Relaxed surfaces of Co10GaB3 (Fm-3m)

Miller indices refer to the conventional cell with roughly a = 10.4 Å. A slab's termination, or an adsorbate's site, needn't be the most stable one. Unless it was free, the lattice is the bulk crystal's, which may come from another functional.

A (110) slab (18 B, 60 Co and 6 Ga atoms, net moment 69.1 μB), relaxed in RPBE with the first 43 atoms held:
84
Lattice="7.4267 0 0 0 10.5029 0 0 0 23.9298" pbc="T T F"
Ga 3.713 2.702 5.839
Co 1.647 4.035 5.774
Co 5.78 4.035 5.774
Co 1.647 6.468 5.774
Co 5.78 6.468 5.774
Ga 3.713 7.801 5.839
Co 2.519 0 5.889
Co 4.908 0 5.889
B 0 2.904 5.887
B 0 7.599 5.887
Co 3.713 5.251 6.833
Co 1.261 1.754 6.952
Co 6.166 1.754 6.952
Co 1.261 8.749 6.952
Co 6.166 8.749 6.952
B 1.661 5.251 7.401
B 5.766 5.251 7.401
Co 0 4.032 7.551
Co 0 6.471 7.551
Co 3.713 1.241 7.731
Co 3.713 9.262 7.731
B 2.046 0 7.868
B 5.38 0 7.868
Co 0 0 8.19
Co 2.477 3.499 8.209
Co 4.949 3.499 8.209
Co 2.477 7.004 8.209
Co 4.949 7.004 8.209
Co 1.966 1.235 9.473
Co 5.46 1.235 9.473
B 3.713 2.331 9.473
Ga 0 2.626 9.473
Co 1.23 5.251 9.473
Co 6.196 5.251 9.473
Ga 0 7.877 9.473
B 3.713 8.171 9.473
Co 1.966 9.268 9.473
Co 5.46 9.268 9.473
Co 0 0 10.704
Co 2.472 3.496 10.715
Co 4.955 3.496 10.715
Co 2.472 7.007 10.715
Co 4.955 7.007 10.715
B 2.062 0 11.11
B 5.365 0 11.11
Co 3.713 1.232 11.212
Co 3.713 9.271 11.212
Co 0 4.013 11.45
B 1.655 5.251 11.533
B 5.772 5.251 11.533
Co 0 6.49 11.45
Co 1.241 1.757 11.945
Co 6.186 1.757 11.945
Co 1.241 8.746 11.945
Co 6.186 8.746 11.945
Co 3.713 5.251 11.963
Ga 3.713 2.636 13.125
Ga 3.713 7.867 13.125
Co 2.501 0 13.167
Co 4.926 0 13.167
B 0 2.902 13.21
Co 1.731 4.023 13.205
Co 5.696 4.023 13.205
Co 1.731 6.48 13.205
Co 5.696 6.48 13.205
B 0 7.601 13.21
Co 1.263 1.719 14.427
Co 6.163 1.719 14.427
Co 3.713 5.251 14.443
Co 1.263 8.784 14.427
Co 6.163 8.784 14.427
B 1.614 5.251 14.898
B 5.813 5.251 14.898
Co 0 3.977 15.004
Co 0 6.526 15.004
Co 3.713 1.239 15.135
Co 3.713 9.263 15.135
B 2.08 0 15.209
B 5.347 0 15.209
Co 0 0 15.455
Co 2.501 3.433 15.472
Co 4.926 3.433 15.472
Co 2.501 7.07 15.472
Co 4.926 7.07 15.472

A (110) slab with O added as an adsorbate (18 B, 60 Co, 6 Ga and 1 O atoms, net moment 69.3 μB), relaxed in RPBE with the first 46 atoms held:
85
Lattice="7.4267 0 0 0 10.5029 0 0 0 23.9298" pbc="T T F"
Co 0 0 5.973
Co 2.501 3.434 5.957
Co 4.926 3.434 5.957
Co 2.501 7.068 5.957
Co 4.926 7.068 5.957
B 2.08 0 6.216
B 5.347 0 6.216
Co 3.713 1.24 6.29
Co 3.713 9.263 6.29
Co 0 3.977 6.427
Co 0 6.526 6.427
B 1.614 5.251 6.534
B 5.813 5.251 6.534
Co 1.263 1.72 7.001
Co 6.164 1.72 7.001
Co 3.713 5.251 6.99
Co 1.263 8.783 7.001
Co 6.164 8.783 7.001
B 0 2.903 8.223
Co 1.729 4.022 8.227
Co 5.698 4.022 8.227
Co 1.729 6.481 8.227
Co 5.698 6.481 8.227
B 0 7.6 8.223
Co 2.502 0 8.256
Co 4.925 0 8.256
Ga 3.713 2.639 8.297
Ga 3.713 7.864 8.297
Co 1.242 1.756 9.485
Co 6.185 1.756 9.485
Co 3.713 5.251 9.473
Co 1.242 8.747 9.485
Co 6.185 8.747 9.485
B 1.649 5.251 9.892
B 5.778 5.251 9.892
Co 0 4.016 9.99
Co 0 6.487 9.99
Co 3.713 1.235 10.209
Co 3.713 9.268 10.209
B 2.065 0 10.308
B 5.362 0 10.308
Co 0 0 10.726
Co 2.472 3.496 10.715
Co 4.955 3.496 10.715
Co 2.472 7.007 10.715
Co 4.955 7.007 10.715
Co 1.976 1.242 11.947
Co 5.451 1.242 11.947
Ga 0 2.596 11.922
Ga 0 7.887 11.938
B 3.713 2.353 11.961
Co 1.23 5.249 11.956
Co 6.197 5.249 11.956
B 3.713 8.162 11.957
Co 1.963 9.257 11.957
Co 5.463 9.257 11.957
Co 2.47 3.509 13.231
Co 4.956 3.509 13.231
Co 2.486 7.001 13.222
Co 4.941 7.001 13.222
Co 0 10.501 13.226
B 2.05 0.011 13.552
B 5.377 0.011 13.552
Co 3.713 1.255 13.705
Co 3.713 9.276 13.683
Co 0 3.986 13.878
Co 0 6.458 13.875
B 1.664 5.258 14.031
B 5.762 5.258 14.031
Co 1.254 1.76 14.441
Co 6.173 1.759 14.441
Co 1.259 8.764 14.464
Co 6.167 8.764 14.465
Co 3.713 5.231 14.652
Co 2.52 0.013 15.536
Co 4.905 0.013 15.536
B 0 7.608 15.52
Ga 3.713 2.739 15.568
Co 1.679 6.529 15.63
Co 5.747 6.529 15.63
Ga 3.713 7.87 15.605
B 0 2.716 15.729
Co 1.659 4.086 15.685
Co 5.768 4.086 15.685
O 0 3.495 16.827

A (110) slab with O added as an adsorbate (18 B, 60 Co, 6 Ga and 1 O atoms, net moment 69.1 μB), relaxed in RPBE with the first 43 atoms held:
85
Lattice="7.4267 0 0 0 10.5029 0 0 0 23.9298" pbc="T T F"
Ga 3.713 2.702 5.839
Co 1.647 4.035 5.774
Co 5.78 4.035 5.774
Co 1.647 6.468 5.774
Co 5.78 6.468 5.774
Ga 3.713 7.801 5.839
Co 2.519 0 5.889
Co 4.908 0 5.889
B 0 2.904 5.887
B 0 7.599 5.887
Co 3.713 5.251 6.833
Co 1.261 1.754 6.952
Co 6.166 1.754 6.952
Co 1.261 8.749 6.952
Co 6.166 8.749 6.952
B 1.661 5.251 7.401
B 5.766 5.251 7.401
Co 0 4.032 7.551
Co 0 6.471 7.551
Co 3.713 1.241 7.731
Co 3.713 9.262 7.731
B 2.046 0 7.868
B 5.38 0 7.868
Co 0 0 8.19
Co 2.477 3.499 8.209
Co 4.949 3.499 8.209
Co 2.477 7.004 8.209
Co 4.949 7.004 8.209
Co 1.966 1.235 9.473
Co 5.46 1.235 9.473
B 3.713 2.331 9.473
Ga 0 2.626 9.473
Co 1.23 5.251 9.473
Co 6.196 5.251 9.473
Ga 0 7.877 9.473
B 3.713 8.171 9.473
Co 1.966 9.268 9.473
Co 5.46 9.268 9.473
Co 0 0 10.704
Co 2.472 3.496 10.715
Co 4.955 3.496 10.715
Co 2.472 7.007 10.715
Co 4.955 7.007 10.715
B 2.063 0.004 11.116
B 5.364 0.004 11.116
Co 3.713 1.247 11.229
Co 3.713 9.277 11.205
Co 0 4.018 11.445
Co 0 6.488 11.447
B 1.651 5.246 11.537
B 5.775 5.246 11.537
Co 1.242 1.759 11.945
Co 6.185 1.759 11.945
Co 1.245 8.752 11.947
Co 6.182 8.752 11.947
Co 3.713 5.25 11.956
Ga 3.713 7.866 13.115
Co 2.505 0.008 13.176
Co 4.921 0.008 13.176
Ga 3.713 2.582 13.221
B 0 2.913 13.2
Co 1.74 4.005 13.202
Co 5.687 4.005 13.202
Co 1.733 6.477 13.199
Co 5.693 6.477 13.199
B 0 7.597 13.2
Co 1.257 1.731 14.421
Co 6.17 1.731 14.421
Co 3.713 5.251 14.418
Co 1.257 8.783 14.42
Co 6.169 8.783 14.42
B 1.612 5.244 14.883
B 5.815 5.244 14.883
Co 0 3.971 15.003
Co 0 6.527 14.993
Co 3.713 9.263 15.119
B 2.091 10.496 15.205
B 5.335 10.495 15.205
Co 3.713 1.224 15.36
Co 0 0.003 15.45
Co 2.499 7.069 15.458
Co 4.928 7.069 15.458
Co 2.45 3.484 15.559
Co 4.977 3.484 15.559
O 3.713 2.605 16.603

A (110) slab with O added as an adsorbate (18 B, 60 Co, 6 Ga and 1 O atoms, net moment 70.3 μB), relaxed in RPBE with the first 43 atoms held:
85
Lattice="7.4267 0 0 0 10.5029 0 0 0 23.9298" pbc="T T F"
Ga 3.713 2.702 5.839
Co 1.647 4.035 5.774
Co 5.78 4.035 5.774
Co 1.647 6.468 5.774
Co 5.78 6.468 5.774
Ga 3.713 7.801 5.839
Co 2.519 0 5.889
Co 4.908 0 5.889
B 0 2.904 5.887
B 0 7.599 5.887
Co 3.713 5.251 6.833
Co 1.261 1.754 6.952
Co 6.166 1.754 6.952
Co 1.261 8.749 6.952
Co 6.166 8.749 6.952
B 1.661 5.251 7.401
B 5.766 5.251 7.401
Co 0 4.032 7.551
Co 0 6.471 7.551
Co 3.713 1.241 7.731
Co 3.713 9.262 7.731
B 2.046 0 7.868
B 5.38 0 7.868
Co 0 0 8.19
Co 2.477 3.499 8.209
Co 4.949 3.499 8.209
Co 2.477 7.004 8.209
Co 4.949 7.004 8.209
Co 1.966 1.235 9.473
Co 5.46 1.235 9.473
B 3.713 2.331 9.473
Ga 0 2.626 9.473
Co 1.23 5.251 9.473
Co 6.196 5.251 9.473
Ga 0 7.877 9.473
B 3.713 8.171 9.473
Co 1.966 9.268 9.473
Co 5.46 9.268 9.473
Co 0 0 10.704
Co 2.472 3.496 10.715
Co 4.955 3.496 10.715
Co 2.472 7.007 10.715
Co 4.955 7.007 10.715
B 2.067 0 11.121
B 5.36 0 11.101
Co 3.709 1.238 11.231
Co 3.709 9.264 11.231
Co 0 4.019 11.438
Co 0 6.484 11.438
B 1.655 5.251 11.529
B 5.771 5.251 11.527
Co 1.245 1.761 11.946
Co 3.716 5.251 11.936
Co 1.245 8.742 11.947
Co 6.187 1.761 11.953
Co 6.187 8.742 11.953
Co 4.933 0 13.144
Co 2.49 0 13.201
Ga 3.715 2.561 13.216
B 7.426 2.958 13.18
Co 1.765 4.022 13.191
Co 5.665 4.022 13.19
Co 1.766 6.481 13.191
Co 5.665 6.481 13.19
B 7.425 7.544 13.18
Ga 3.715 7.943 13.217
Co 0.009 0 13.682
Co 1.266 1.863 14.428
Co 3.725 5.251 14.411
Co 1.265 8.64 14.429
Co 6.16 1.842 14.47
Co 6.16 8.661 14.47
B 1.628 5.251 14.876
B 5.811 5.251 14.872
B 5.519 0 15.019
Co 0.004 3.99 14.986
Co 0.004 6.513 14.986
B 1.9 0 15.191
Co 3.831 1.247 15.295
Co 3.832 9.256 15.295
Co 2.524 3.5 15.52
Co 4.918 3.488 15.534
Co 2.524 7.003 15.52
Co 4.918 7.015 15.534
O 2.603 -0.001 16.351
